Relaxed structures: Fd-3m NdPt2(111) on P63/mmc Ru(0001)

1 cell of NdPt2(111) on 4 of Ru(0001), with [01-1] along [11-20]; the film is strained by −1.4% and −1.4% in the plane and +1.4% along its normal. The learned potential PET-MAD placed the film on the substrate, for up to three pairs of terminations. DFT then relaxed up to 6 Å on each side of the interface, with the rest of the substrate held and the rest of the film rigid, and the same atoms of each slab alone.

The interface (6 Nd, 12 Pt and 24 Ru atoms), relaxed in r2SCAN+rVV10:
42
Lattice="5.3983 0 0 -2.6992 4.6751 0 0 0 40.32" pbc="T T F"
Ru 0.001 1.557 7.301
Ru 2.7 1.557 7.301
Ru -1.349 3.895 7.301
Ru 1.35 3.895 7.301
Ru 1.35 0.779 9.354
Ru 4.049 0.779 9.354
Ru 0 3.117 9.354
Ru 2.699 3.117 9.354
Ru -0.001 1.557 11.505
Ru 2.699 1.557 11.505
Ru -1.35 3.895 11.505
Ru 1.349 3.895 11.505
Ru 1.341 0.782 13.626
Ru 4.039 0.793 13.646
Ru -0.018 3.116 13.646
Ru 2.696 3.117 13.649
Ru 1.343 3.898 15.731
Ru 0.006 1.553 15.776
Ru 2.688 1.553 15.775
Ru -1.352 3.906 15.775
Ru 4.047 0.741 17.812
Ru 0.031 3.135 17.812
Ru 2.653 3.141 17.808
Ru 1.341 0.782 17.865
Pt 1.355 3.89 20.048
Nd -1.346 2.332 20.422
Pt 1.356 2.33 22.274
Pt -2.692 4.671 22.273
Pt 0.003 4.671 22.268
Nd -1.337 2.329 23.847
Pt 1.358 0.771 24.504
Nd 1.36 3.889 25.045
Pt 0.008 1.553 26.734
Pt 2.71 1.553 26.726
Pt -1.337 3.893 26.733
Nd 1.355 3.889 28.436
Pt -1.345 2.33 29.017
Nd 1.355 0.776 29.576
Pt 4.052 0.773 31.348
Pt 0.024 3.113 31.336
Pt 2.709 3.131 31.344
Nd 1.346 0.772 32.888

The strained slab of Fd-3m NdPt2(111) alone (6 Nd and 12 Pt atoms), relaxed in r2SCAN+rVV10:
18
Lattice="5.3983 0 0 -2.6992 4.6751 0 0 0 26.88" pbc="T T F"
Pt 1.367 3.885 7.084
Nd 4.028 2.348 7.496
Pt 1.365 2.341 9.317
Pt 0.013 4.661 9.309
Pt 2.698 4.669 9.317
Nd -1.333 2.328 10.909
Pt 1.358 0.773 11.516
Nd 1.357 3.892 12.098
Pt 2.708 1.555 13.748
Pt 0.006 1.555 13.756
Pt -1.339 3.895 13.755
Nd 1.353 3.891 15.458
Pt -1.347 2.333 16.039
Nd 1.353 0.778 16.598
Pt 4.05 0.775 18.37
Pt 0.022 3.116 18.358
Pt 2.707 3.133 18.366
Nd 1.344 0.774 19.91

The interface (6 Nd, 12 Pt and 24 Ru atoms), relaxed in r2SCAN+rVV10:
42
Lattice="5.3983 0 0 -2.6992 4.6751 0 0 0 38.4" pbc="T T F"
Ru 0.001 1.557 6.976
Ru 2.7 1.557 6.976
Ru -1.349 3.895 6.976
Ru 1.35 3.895 6.976
Ru 1.35 0.779 9.028
Ru 4.049 0.779 9.028
Ru 0 3.117 9.028
Ru 2.699 3.117 9.028
Ru -0.001 1.557 11.179
Ru 2.699 1.557 11.179
Ru -1.35 3.895 11.179
Ru 1.349 3.895 11.179
Ru 1.342 0.782 13.315
Ru 4.041 0.77 13.311
Ru 0.002 3.126 13.311
Ru 2.679 3.127 13.317
Ru -0.048 1.584 15.407
Ru 2.741 1.58 15.41
Ru -1.349 3.847 15.41
Ru 1.343 3.898 15.465
Ru 1.341 0.782 17.305
Ru 4.053 0.772 17.621
Ru 0.007 3.113 17.621
Ru 2.684 3.124 17.607
Nd 1.363 0.769 19.84
Pt 1.36 3.887 19.983
Nd -1.343 2.331 20.528
Pt 1.35 2.348 22.378
Pt 0.015 4.664 22.378
Pt 2.689 4.664 22.377
Nd -1.348 2.334 23.992
Pt 1.344 0.778 24.62
Nd 1.347 3.896 25.154
Pt -0.004 1.558 26.841
Pt 2.697 1.558 26.833
Pt -1.349 3.898 26.841
Nd 1.343 3.892 28.577
Pt 4.042 2.333 29.079
Nd 1.341 0.777 30.152
Pt 4.041 0.762 31.322
Pt 0.009 3.13 31.321
Pt 2.671 3.129 31.319

The strained slab of Fd-3m NdPt2(111) alone (6 Nd and 12 Pt atoms), relaxed in r2SCAN+rVV10:
18
Lattice="5.3983 0 0 -2.6992 4.6751 0 0 0 25.6" pbc="T T F"
Nd 1.36 0.767 7.012
Pt 1.371 3.877 7.547
Nd 4.041 2.336 8.241
Pt 2.69 0.001 9.802
Pt 5.394 0 9.834
Pt 1.342 2.334 9.837
Nd -1.343 2.329 11.554
Pt 1.352 0.77 12.095
Nd 1.35 3.892 12.647
Pt -0.001 1.554 14.334
Pt 2.7 1.554 14.326
Pt -1.347 3.894 14.334
Nd 1.346 3.888 16.07
Pt 4.045 2.329 16.572
Nd 1.344 0.773 17.645
Pt 4.044 0.758 18.816
Pt 0.012 3.126 18.814
Pt 2.674 3.125 18.812

The interface (6 Nd, 12 Pt and 24 Ru atoms), relaxed in r2SCAN+rVV10:
42
Lattice="5.3983 0 0 -2.6992 4.6751 0 0 0 40.32" pbc="T T F"
Ru 0.001 1.557 7.091
Ru 2.7 1.557 7.091
Ru -1.349 3.895 7.091
Ru 1.35 3.895 7.091
Ru 1.35 0.779 9.143
Ru 4.049 0.779 9.143
Ru 0 3.117 9.143
Ru 2.699 3.117 9.143
Ru -0.001 1.557 11.294
Ru 2.699 1.557 11.294
Ru -1.35 3.895 11.294
Ru 1.349 3.895 11.294
Ru 1.334 0.786 13.428
Ru 4.047 0.786 13.426
Ru -0.008 3.112 13.426
Ru 2.69 3.12 13.437
Ru 2.697 1.54 15.544
Ru -1.337 3.905 15.543
Ru 1.328 3.907 15.542
Ru -0.005 1.559 15.566
Ru 2.692 3.12 17.531
Ru 1.341 0.781 17.635
Ru 4.045 0.776 17.638
Ru -0.002 3.119 17.637
Nd 2.719 3.084 20.177
Pt 1.345 0.761 21.833
Pt 4.071 0.76 21.847
Pt 0.008 3.075 21.848
Nd 2.7 3.095 23.453
Pt 0 4.655 24.049
Nd 0.005 1.533 24.629
Pt 2.703 1.535 26.287
Pt -1.342 3.87 26.287
Pt 1.354 3.871 26.279
Nd 0 1.535 27.982
Pt 2.7 3.095 28.558
Nd 0.002 4.652 29.227
Pt 1.353 2.315 30.822
Pt 4.051 2.312 30.825
Pt 2.703 4.653 30.829
Nd 0.001 4.662 32.822
Pt 0.012 1.555 33.07

The strained slab of Fd-3m NdPt2(111) alone (6 Nd and 12 Pt atoms), relaxed in r2SCAN+rVV10:
18
Lattice="5.3983 0 0 -2.6992 4.6751 0 0 0 26.88" pbc="T T F"
Nd 2.679 3.115 7.122
Pt 1.25 0.652 8.631
Pt 3.98 0.927 8.64
Pt 0.149 3.105 8.632
Nd 2.692 3.116 10.367
Pt 2.693 0.001 10.87
Nd 0.001 1.556 11.457
Pt 2.698 1.556 13.131
Pt -1.347 3.891 13.13
Pt 1.349 3.891 13.123
Nd -0.006 1.556 14.825
Pt 2.695 3.115 15.401
Nd -0.003 4.673 16.07
Pt 1.348 2.336 17.666
Pt 4.046 2.333 17.668
Pt 2.698 4.674 17.672
Nd 2.695 0.007 19.666
Pt 0.007 1.576 19.913
